Relaxed point defects in Ti5Ge4 (Pnma)

Each is one defect in a periodic cell, named by the atoms that it adds and removes. Nearby atoms may have rearranged, and its site needn't be the most stable one. Unless it was free, the lattice is the bulk crystal's, which may come from another functional.

One interstitial Be atom (BeGe32Ti40), relaxed in r2SCAN with the lattice free:
73
Lattice="6.6724 -0.022 6.7608 0.0115 -0.0029 -13.5329 13.3055 12.7737 6.7578" pbc="T T T"
Ti 2.343 1.606 -11.261
Ti 4.508 3.198 -10.166
Ti 6.757 5.189 -8.944
Ti 3.446 1.2 -7.964
Ge 5.472 3.181 -7.791
Ti 7.867 3.193 -6.756
Ge 1.293 0.519 -6.526
Ge 8.029 5.891 -6.537
Ge 3.674 3.212 -6.003
Ti 5.732 4.801 -5.69
Ti 5.687 1.598 -5.645
Ti 9.869 7.632 -5.392
Ti 13.218 11.609 -4.602
Ti 2.343 1.607 -4.521
Ti 9.013 4.779 -4.487
Ge 11.195 9.642 -4.406
Ge 6.993 3.194 -4.143
Ge 4.623 0.506 -3.637
Ge 11.29 5.868 -3.626
Ti 4.515 3.187 -3.404
Ge 8.663 6.889 -3.089
Ge 15.367 12.258 -3.137
Ge 12.97 9.652 -2.67
Ge 8.796 3.167 -2.363
Ti 10.964 8.012 -2.279
Ti 6.784 1.176 -2.186
Ti 6.768 5.18 -2.165
Ti 3.443 1.208 -1.197
Ti 10.09 5.156 -1.211
Ti 14.073 8.056 -1.111
Ti 14.314 11.161 -1.119
Ge 5.499 3.144 -1.012
Ge 16.313 9.51 -0.774
Ge 18.688 12.255 -0.255
Ge 11.91 6.897 -0.229
Ti 7.857 3.192 0.031
Ti 12.117 9.606 -0.035
Ge 1.291 0.533 0.249
Ge 7.963 5.893 0.269
Ge 3.665 3.187 0.778
Ge 14.489 9.61 1.046
Ti 5.691 1.59 1.15
Ti 5.69 4.788 1.121
Ti 16.525 11.56 1.188
Ti 9.833 7.626 1.255
Ti 13.206 7.585 2.169
Ti 13.204 11.619 2.18
Ti 9.024 4.78 2.28
Ge 11.185 9.633 2.341
Ge 6.988 3.195 2.63
Ge 4.606 0.498 3.149
Ge 11.344 5.833 3.09
Ti 15.485 9.574 3.409
Ge 15.353 12.278 3.628
Ge 8.665 6.893 3.666
Ge 13.022 9.629 4.119
Ge 8.776 3.136 4.383
Ti 11.097 7.99 4.366
Ti 17.612 11.183 4.517
Ti 6.766 1.183 4.586
Ti 10.244 4.979 5.494
Ti 14.252 7.985 5.65
Ti 14.306 11.19 5.651
Be 9.509 7.165 5.839
Ge 16.304 9.567 6.006
Ge 11.964 6.867 6.501
Ge 18.697 12.266 6.514
Ti 12.13 9.59 6.732
Ge 14.501 9.593 7.787
Ti 16.529 11.575 7.954
Ti 13.173 7.599 8.951
Ti 15.467 9.561 10.166
Ti 17.623 11.135 11.282
